Relaxed surfaces of Pd7Se4 (P21212)

Miller indices refer to the conventional cell with roughly a = 7.0 Å, b = 10.4 Å, c = 5.3 Å. A slab's termination, or an adsorbate's site, needn't be the most stable one. Unless it was free, the lattice is the bulk crystal's, which may come from another functional.

A (100) slab (56 Pd and 32 Se atoms), relaxed in RPBE with the first 46 atoms held:
88
Lattice="10.5166 0 0 0 10.7742 0 0 0 28.6218" pbc="T T F"
Pd 0.87 0.81 10.725
Pd 0.87 6.197 10.725
Se 7.566 0.993 10.85
Se 7.566 6.38 10.85
Pd 9.12 4.518 11.21
Pd 9.12 9.905 11.21
Pd 2.888 2.662 11.474
Pd 2.888 8.049 11.474
Pd 5.258 0.953 12.097
Se 0 2.692 12.097
Se 5.258 3.61 12.097
Pd 5.258 6.341 12.097
Se 0 8.079 12.097
Se 5.258 8.997 12.097
Pd 7.629 2.662 12.72
Pd 7.629 8.049 12.72
Pd 1.397 4.518 12.985
Pd 1.397 9.905 12.985
Se 2.95 0.993 13.345
Se 2.95 6.38 13.345
Pd 9.647 0.81 13.469
Pd 9.647 6.197 13.469
Pd 4.389 4.578 14.311
Pd 4.389 9.965 14.311
Se 8.209 4.394 14.435
Se 8.209 9.781 14.435
Pd 6.655 0.869 14.795
Pd 6.655 6.256 14.795
Pd 2.371 2.726 15.06
Pd 2.371 8.113 15.06
Se 0 1.777 15.683
Se 5.258 2.695 15.683
Pd 0 4.434 15.683
Se 0 7.164 15.683
Se 5.258 8.082 15.683
Pd 0 9.821 15.683
Pd 8.146 2.726 16.306
Pd 8.146 8.113 16.306
Pd 3.861 0.869 16.57
Pd 3.861 6.256 16.57
Se 2.308 4.394 16.93
Se 2.308 9.781 16.93
Pd 6.128 4.578 17.054
Pd 6.128 9.965 17.054
Pd 0.87 0.81 17.896
Pd 0.87 6.197 17.896
Se 8.433 4.35 7.28
Se 8.32 9.849 7.319
Pd 4.315 9.855 7.395
Pd 6.835 6.116 7.746
Pd 6.621 0.768 7.831
Pd 2.379 2.607 8.144
Pd 2.267 8.111 8.129
Se 5.086 2.733 8.261
Se 0.047 1.756 8.536
Se 0.036 7.076 8.507
Se 5.347 7.977 8.453
Pd 0.009 4.517 8.592
Pd 10.446 9.986 8.575
Pd 8.21 8.088 9.05
Pd 8.149 2.695 9.059
Pd 3.937 6.269 9.413
Pd 3.998 0.862 9.47
Se 2.363 4.436 9.78
Pd 6.123 4.49 9.831
Se 2.387 9.844 9.818
Pd 6.197 9.857 9.92
Se 7.839 0.753 17.815
Se 7.632 6.483 18.149
Pd 2.828 2.688 18.621
Pd 9.019 4.386 18.561
Pd 9.415 9.795 18.572
Pd 2.598 8.114 18.862
Pd 5.659 1.148 19.148
Pd 5.164 6.647 19.098
Se 5.086 9.25 19.273
Se 6.591 3.561 19.422
Se 0.135 2.66 19.529
Pd 3.053 10.75 19.578
Pd 9.616 6.873 19.733
Pd 7.348 8.417 19.69
Pd 8.333 1.761 19.982
Pd 1.442 4.749 20.088
Pd 4.347 4.286 20.226
Se 0.508 8.773 20.215
Pd 0.407 0.408 20.567
Se 3.124 6.434 20.632
Se 3.932 1.886 20.816

A (100) slab (56 Pd and 32 Se atoms), relaxed in RPBE with the first 45 atoms held:
88
Lattice="10.5166 0 0 0 10.7742 0 0 0 28.6218" pbc="T T F"
Se 8.433 4.35 6.03
Se 8.32 9.849 6.069
Pd 4.315 9.855 6.145
Pd 6.835 6.116 6.496
Pd 6.621 0.768 6.581
Pd 2.379 2.607 6.894
Pd 2.267 8.111 6.879
Se 5.086 2.733 7.011
Se 5.347 7.977 7.203
Se 0.047 1.756 7.286
Pd 0.009 4.517 7.342
Se 0.036 7.076 7.257
Pd 10.446 9.986 7.325
Pd 8.149 2.695 7.809
Pd 8.21 8.088 7.8
Pd 3.998 0.862 8.22
Pd 3.937 6.269 8.163
Se 2.363 4.436 8.53
Pd 6.123 4.49 8.581
Se 2.387 9.844 8.568
Pd 6.197 9.857 8.67
Pd 0.87 0.81 9.475
Pd 0.87 6.197 9.475
Se 7.566 0.993 9.6
Se 7.566 6.38 9.6
Pd 9.12 4.518 9.96
Pd 9.12 9.905 9.96
Pd 2.888 2.662 10.224
Pd 2.888 8.049 10.224
Pd 5.258 0.953 10.847
Se 0 2.692 10.847
Se 5.258 3.61 10.847
Pd 5.258 6.341 10.847
Se 0 8.079 10.847
Se 5.258 8.997 10.847
Pd 7.629 2.662 11.47
Pd 7.629 8.049 11.47
Pd 1.397 4.518 11.735
Pd 1.397 9.905 11.735
Se 2.95 0.993 12.095
Se 2.95 6.38 12.095
Pd 9.647 0.81 12.219
Pd 9.647 6.197 12.219
Pd 4.389 4.578 13.061
Pd 4.389 9.965 13.061
Se 8.155 9.816 13.144
Se 8.163 4.451 13.181
Pd 6.604 0.916 13.658
Pd 6.598 6.282 13.684
Pd 2.386 2.743 13.818
Pd 2.397 8.089 13.855
Se 0.036 1.847 14.331
Pd 0.049 4.533 14.425
Se 0.014 7.223 14.385
Pd 0.014 9.829 14.36
Se 5.136 8.074 14.548
Se 5.18 2.742 14.573
Pd 8.287 2.796 15.038
Pd 8.202 8.168 15.054
Pd 3.742 0.835 15.347
Pd 3.845 6.098 15.294
Se 2.195 4.325 15.726
Se 2.174 9.73 15.726
Pd 6.251 4.562 16.036
Pd 5.884 9.919 16.037
Se 7.757 0.719 16.312
Pd 0.78 0.866 16.473
Pd 1.152 6.483 16.496
Se 7.883 6.396 16.741
Pd 4.243 7.986 17.368
Pd 9.225 9.904 17.441
Pd 9.407 4.579 17.513
Pd 5.792 1.626 17.811
Pd 1.721 3.04 17.858
Pd 3.942 5.001 17.98
Pd 7.01 8.266 18.024
Pd 1.571 8.922 18.096
Pd 3.18 0.545 18.197
Pd 8.628 1.94 18.291
Se 6.936 3.765 18.335
Pd 9.679 7.244 18.343
Se 5.246 9.953 18.594
Pd 1.157 5.464 19.04
Se 3.911 2.735 19.097
Pd 0.557 0.754 19.21
Se 2.962 7.014 19.192
Se 10.383 3.17 19.539
Se 10.187 9.276 19.645

A (100) slab with S added as an adsorbate (56 Pd, 1 S and 32 Se atoms), relaxed in RPBE with the first 45 atoms held:
89
Lattice="10.5166 0 0 0 10.7742 0 0 0 28.6218" pbc="T T F"
Se 3.932 1.886 6.556
Se 3.124 6.434 6.74
Pd 0.407 0.408 6.805
Pd 4.347 4.286 7.146
Se 0.508 8.773 7.157
Pd 1.442 4.749 7.284
Pd 8.333 1.761 7.39
Pd 9.616 6.873 7.639
Pd 7.348 8.417 7.682
Se 0.135 2.66 7.843
Pd 3.053 10.75 7.794
Se 6.591 3.561 7.95
Se 5.086 9.25 8.099
Pd 5.659 1.148 8.223
Pd 5.164 6.647 8.274
Pd 2.598 8.114 8.51
Pd 2.828 2.688 8.751
Pd 9.019 4.386 8.81
Pd 9.415 9.795 8.8
Se 7.632 6.483 9.223
Pd 0.87 0.81 9.475
Pd 0.87 6.197 9.475
Se 7.839 0.753 9.557
Pd 6.128 4.578 10.317
Pd 6.128 9.965 10.317
Se 2.308 4.394 10.442
Se 2.308 9.781 10.442
Pd 3.861 0.869 10.802
Pd 3.861 6.256 10.802
Pd 8.146 2.726 11.066
Pd 8.146 8.113 11.066
Se 0 1.777 11.689
Se 5.258 2.695 11.689
Pd 0 4.434 11.689
Se 0 7.164 11.689
Se 5.258 8.082 11.689
Pd 0 9.821 11.689
Pd 2.371 2.726 12.312
Pd 2.371 8.113 12.312
Pd 6.655 0.869 12.576
Pd 6.655 6.256 12.576
Se 8.209 4.394 12.936
Se 8.209 9.781 12.936
Pd 4.389 4.578 13.061
Pd 4.389 9.965 13.061
Pd 9.64 0.818 13.887
Pd 9.647 6.187 13.906
Se 2.977 1.009 14.047
Se 2.977 6.389 14.031
Pd 1.417 4.541 14.365
Pd 1.422 9.911 14.41
Pd 7.613 2.662 14.646
Pd 7.627 8.023 14.65
Se 10.475 2.763 15.19
Se 10.495 8.099 15.241
Pd 5.282 0.947 15.285
Se 5.268 3.625 15.327
Pd 5.29 6.314 15.311
Se 5.3 8.968 15.278
Pd 2.91 2.717 15.895
Pd 2.948 8.061 15.901
Pd 9.088 9.904 16.139
Pd 9.088 4.518 16.173
Se 7.555 1.015 16.545
Pd 0.816 0.933 16.562
Pd 0.893 6.245 16.594
Se 7.552 6.379 16.574
Se 2.358 9.942 17.424
Pd 6.165 9.866 17.465
Pd 6.084 4.532 17.577
Se 2.366 4.439 17.657
Pd 3.985 0.941 17.889
Pd 3.906 6.328 18.027
Pd 8.123 2.74 18.335
Pd 8.214 8.127 18.315
Pd 10.418 10.054 18.711
Se 0.033 1.828 18.785
Pd 10.495 4.566 18.762
Se 0.066 7.136 18.792
Se 5.261 8.085 19.03
Se 5.149 2.766 19.117
Pd 2.253 8.258 19.186
Pd 2.406 2.604 19.418
Pd 6.62 0.766 19.548
Pd 6.8 6.199 19.617
Se 8.355 9.882 20.03
Se 8.401 4.44 20.08
Pd 4.196 10.068 20.079
S 3.058 1.015 20.945

A (100) slab with S added as an adsorbate (56 Pd, 1 S and 32 Se atoms), relaxed in RPBE with the first 45 atoms held:
89
Lattice="10.5166 0 0 0 10.7742 0 0 0 28.6218" pbc="T T F"
Se 3.932 1.886 6.556
Se 3.124 6.434 6.74
Pd 0.407 0.408 6.805
Pd 4.347 4.286 7.146
Se 0.508 8.773 7.157
Pd 1.442 4.749 7.284
Pd 8.333 1.761 7.39
Pd 9.616 6.873 7.639
Pd 7.348 8.417 7.682
Se 0.135 2.66 7.843
Pd 3.053 10.75 7.794
Se 6.591 3.561 7.95
Se 5.086 9.25 8.099
Pd 5.659 1.148 8.223
Pd 5.164 6.647 8.274
Pd 2.598 8.114 8.51
Pd 2.828 2.688 8.751
Pd 9.019 4.386 8.81
Pd 9.415 9.795 8.8
Se 7.632 6.483 9.223
Pd 0.87 0.81 9.475
Pd 0.87 6.197 9.475
Se 7.839 0.753 9.557
Pd 6.128 4.578 10.317
Pd 6.128 9.965 10.317
Se 2.308 4.394 10.442
Se 2.308 9.781 10.442
Pd 3.861 0.869 10.802
Pd 3.861 6.256 10.802
Pd 8.146 2.726 11.066
Pd 8.146 8.113 11.066
Se 0 1.777 11.689
Se 5.258 2.695 11.689
Pd 0 4.434 11.689
Se 0 7.164 11.689
Se 5.258 8.082 11.689
Pd 0 9.821 11.689
Pd 2.371 2.726 12.312
Pd 2.371 8.113 12.312
Pd 6.655 0.869 12.576
Pd 6.655 6.256 12.576
Se 8.209 4.394 12.936
Se 8.209 9.781 12.936
Pd 4.389 4.578 13.061
Pd 4.389 9.965 13.061
Pd 9.632 0.823 13.878
Pd 9.644 6.188 13.907
Se 2.979 1.016 14.042
Se 2.955 6.366 14.016
Pd 1.4 4.523 14.379
Pd 1.417 9.914 14.404
Pd 7.615 2.677 14.646
Pd 7.632 8.017 14.672
Se 10.44 2.759 15.213
Pd 5.29 0.968 15.255
Se 5.256 3.644 15.339
Pd 5.284 6.314 15.314
Se 10.462 8.117 15.252
Se 5.328 8.965 15.266
Pd 2.905 2.725 15.909
Pd 2.976 8.052 15.853
Pd 9.068 9.942 16.133
Pd 9.068 4.538 16.176
Pd 0.803 0.909 16.548
Se 7.532 1.044 16.544
Pd 0.86 6.261 16.608
Se 7.493 6.358 16.614
Se 2.44 9.997 17.249
Pd 6.182 9.877 17.47
Se 2.353 4.492 17.643
Pd 5.968 4.566 17.641
Pd 4.038 0.94 17.847
Pd 3.794 6.448 18.067
Pd 8.001 2.777 18.326
Pd 8.226 8.192 18.259
Se 10.465 1.946 18.701
Pd 10.459 4.551 18.791
Se 10.43 7.061 18.801
Se 5.229 8.149 19.028
Pd 1.878 8.504 19.062
Se 5.068 2.758 19.188
Pd 2.365 2.621 19.31
Pd 6.594 0.753 19.569
Pd 6.77 6.274 19.62
Se 8.431 9.925 19.994
Pd 3.932 10.018 20.004
Se 8.328 4.461 20.079
Pd 0.265 10.682 20.107
S 2.361 0.742 20.757

A (100) slab (56 Pd and 32 Se atoms), relaxed in RPBE with the first 45 atoms held:
88
Lattice="10.5166 0 0 0 10.7742 0 0 0 28.6218" pbc="T T F"
Se 3.932 1.886 6.556
Se 3.124 6.434 6.74
Pd 0.407 0.408 6.805
Pd 4.347 4.286 7.146
Se 0.508 8.773 7.157
Pd 1.442 4.749 7.284
Pd 8.333 1.761 7.39
Pd 9.616 6.873 7.639
Pd 7.348 8.417 7.682
Se 0.135 2.66 7.843
Pd 3.053 10.75 7.794
Se 6.591 3.561 7.95
Se 5.086 9.25 8.099
Pd 5.659 1.148 8.223
Pd 5.164 6.647 8.274
Pd 2.598 8.114 8.51
Pd 2.828 2.688 8.751
Pd 9.019 4.386 8.81
Pd 9.415 9.795 8.8
Se 7.632 6.483 9.223
Pd 0.87 0.81 9.475
Pd 0.87 6.197 9.475
Se 7.839 0.753 9.557
Pd 6.128 4.578 10.317
Pd 6.128 9.965 10.317
Se 2.308 4.394 10.442
Se 2.308 9.781 10.442
Pd 3.861 0.869 10.802
Pd 3.861 6.256 10.802
Pd 8.146 2.726 11.066
Pd 8.146 8.113 11.066
Se 0 1.777 11.689
Se 5.258 2.695 11.689
Pd 0 4.434 11.689
Se 0 7.164 11.689
Se 5.258 8.082 11.689
Pd 0 9.821 11.689
Pd 2.371 2.726 12.312
Pd 2.371 8.113 12.312
Pd 6.655 0.869 12.576
Pd 6.655 6.256 12.576
Se 8.209 4.394 12.936
Se 8.209 9.781 12.936
Pd 4.389 4.578 13.061
Pd 4.389 9.965 13.061
Pd 9.63 0.824 13.883
Pd 9.644 6.185 13.904
Se 2.977 1.006 14.044
Se 2.979 6.393 14.033
Pd 1.423 4.542 14.373
Pd 1.409 9.918 14.378
Pd 7.602 2.664 14.64
Pd 7.617 8.023 14.665
Se 10.475 2.761 15.185
Se 10.45 8.143 15.204
Pd 5.288 0.95 15.271
Se 5.268 3.631 15.338
Pd 5.287 6.312 15.333
Se 5.294 8.973 15.279
Pd 2.914 2.702 15.906
Pd 2.919 8.078 15.891
Pd 9.075 4.51 16.167
Pd 9.073 9.935 16.151
Pd 0.823 0.913 16.537
Se 7.538 1.037 16.552
Pd 0.823 6.295 16.557
Se 7.531 6.355 16.602
Se 2.326 4.523 17.535
Se 2.347 9.922 17.475
Pd 6.167 9.876 17.47
Pd 6.077 4.502 17.629
Pd 3.98 0.899 17.913
Pd 3.911 6.326 17.978
Pd 8.142 2.753 18.327
Pd 8.212 8.145 18.319
Pd 0.003 4.607 18.73
Pd 10.449 10.063 18.728
Se 0.034 1.829 18.75
Se 0.046 7.161 18.804
Se 5.311 8.022 18.966
Pd 2.348 2.687 19.177
Se 5.032 2.764 19.172
Pd 2.263 8.217 19.204
Pd 6.605 0.813 19.532
Pd 6.849 6.188 19.65
Pd 4.303 9.925 20.005
Se 8.34 9.927 20.022
Se 8.457 4.424 20.09
